Relaxed surfaces of NbB2 (P6/mmm)

Miller indices refer to the conventional cell with roughly a = 3.1 Å, c = 3.3 Å. A slab's termination, or an adsorbate's site, needn't be the most stable one. Unless it was free, the lattice is the bulk crystal's, which may come from another functional.

A (0001) slab (10 B and 5 Nb atoms), relaxed in r2SCAN with the first 6 atoms held:
15
Lattice="3.1026 0 0 -1.5513 2.6869 0 0 0 29.7298" pbc="T T F"
B 1.551 0.896 12.373
B 0 1.791 12.373
Nb 0 0 14.034
B 1.551 0.896 15.695
B 0 1.791 15.695
Nb 0 0 17.357
Nb 0 0 7.545
B 1.551 0.896 9.028
B 0 1.791 9.028
Nb 0 0 10.707
B 1.551 0.896 19.021
B 0 1.791 19.021
Nb 0 0 20.631
B 1.551 0.896 22.291
B 0 1.791 22.291

A (11-22) slab (40 B and 20 Nb atoms), relaxed in r2SCAN:
60
Lattice="4.5456 0 0 0 10.7477 0 0 0 26.1176" pbc="T T F"
B 2.375 0.838 7.464
B 2.375 9.909 7.464
Nb 0.096 0 7.582
B 1.267 1.915 8.208
B 1.267 8.832 8.208
Nb 3.547 2.624 8.618
B 1.294 3.565 8.58
B 1.294 7.182 8.58
Nb 3.547 8.123 8.618
B 0.166 4.494 9.501
B 0.166 6.253 9.501
Nb 2.477 0 9.727
B 0.208 0.893 9.682
Nb 2.447 5.374 9.674
B 0.208 9.855 9.682
B 3.662 1.8 10.783
Nb 1.391 2.688 10.826
B 3.68 3.594 10.784
B 3.68 7.154 10.784
Nb 1.391 8.06 10.826
B 3.662 8.948 10.783
Nb 0.325 0 11.928
B 2.598 0.901 11.937
B 2.595 4.485 11.91
Nb 0.324 5.374 11.911
B 2.595 6.263 11.91
B 2.598 9.847 11.937
B 1.524 1.799 13.059
Nb 3.797 2.686 13.059
B 1.524 3.587 13.059
B 1.524 7.16 13.059
Nb 3.797 8.061 13.059
B 1.524 8.949 13.059
Nb 2.724 0 14.189
B 0.451 0.901 14.181
B 0.454 4.485 14.207
Nb 2.725 5.374 14.207
B 0.454 6.263 14.207
B 0.451 9.847 14.181
B 3.932 1.8 15.334
Nb 1.658 2.688 15.292
B 3.915 3.594 15.334
B 3.915 7.154 15.334
Nb 1.658 8.06 15.292
B 3.932 8.948 15.334
Nb 0.571 0 16.391
B 2.84 0.893 16.436
Nb 0.601 5.374 16.443
B 2.84 9.855 16.436
B 2.883 4.494 16.617
B 2.883 6.253 16.617
Nb 4.047 2.624 17.5
B 1.755 3.565 17.537
B 1.755 7.182 17.537
Nb 4.047 8.123 17.5
B 1.782 1.915 17.91
B 1.782 8.832 17.91
Nb 2.953 0 18.535
B 0.673 0.838 18.654
B 0.673 9.909 18.654

A (20-23) slab (52 B and 26 Nb atoms), relaxed in r2SCAN:
78
Lattice="3.1026 0 0 0 20.8924 0 0 0 25.8886" pbc="T T F"
Nb 0 0.238 7.578
B 0 2.573 7.604
B 1.551 1.949 7.65
B 1.551 13.025 7.747
B 0 12.311 8.09
Nb 1.551 4.258 8.369
B 1.551 6.71 8.445
Nb 0 14.669 8.386
B 0 17.14 8.435
B 0 6.038 8.669
B 1.551 16.492 8.656
B 0 10.852 9.119
Nb 1.551 18.835 9.141
Nb 0 8.387 9.177
B 1.551 0.399 9.259
B 1.551 10.167 9.648
B 0 20.598 9.811
Nb 0 2.159 9.997
Nb 1.551 12.594 10.024
B 0 4.605 10.103
B 1.551 15.035 10.123
B 1.551 3.902 10.667
B 0 14.329 10.689
Nb 1.551 6.336 10.825
Nb 0 16.749 10.844
B 1.551 8.79 10.902
B 0 19.179 10.934
B 0 8.069 11.481
B 1.551 18.482 11.499
Nb 1.551 0.03 11.662
Nb 0 10.48 11.65
B 1.551 2.488 11.795
B 0 12.93 11.836
B 0 1.795 12.377
B 1.551 12.229 12.386
Nb 0 4.231 12.529
Nb 1.551 14.662 12.542
B 0 6.68 12.645
B 1.551 17.098 12.665
B 1.551 5.987 13.224
B 0 16.405 13.243
Nb 1.551 8.423 13.347
Nb 0 18.854 13.359
B 0 0.397 13.512
B 1.551 10.856 13.503
B 0 10.155 14.053
B 1.551 20.597 14.094
Nb 1.551 2.163 14.227
Nb 0 12.605 14.238
B 1.551 4.603 14.389
B 0 15.015 14.407
B 0 3.906 14.955
Nb 0 6.336 15.045
B 1.551 14.295 14.987
Nb 1.551 16.749 15.064
B 0 8.756 15.2
B 1.551 19.183 15.222
B 1.551 8.05 15.765
B 0 18.48 15.786
Nb 0 0.034 15.892
Nb 1.551 10.491 15.865
B 0 2.487 16.077
B 1.551 12.918 16.241
B 1.551 1.794 16.63
Nb 1.551 4.25 16.748
Nb 0 14.698 16.712
B 0 12.232 16.77
B 1.551 6.593 17.232
B 0 17.047 17.219
B 1.551 16.374 17.444
B 0 5.945 17.454
Nb 0 8.416 17.503
Nb 1.551 18.827 17.52
B 0 10.774 17.798
B 1.551 10.06 18.142
B 1.551 0.244 18.238
Nb 0 1.954 18.31
B 0 20.512 18.284
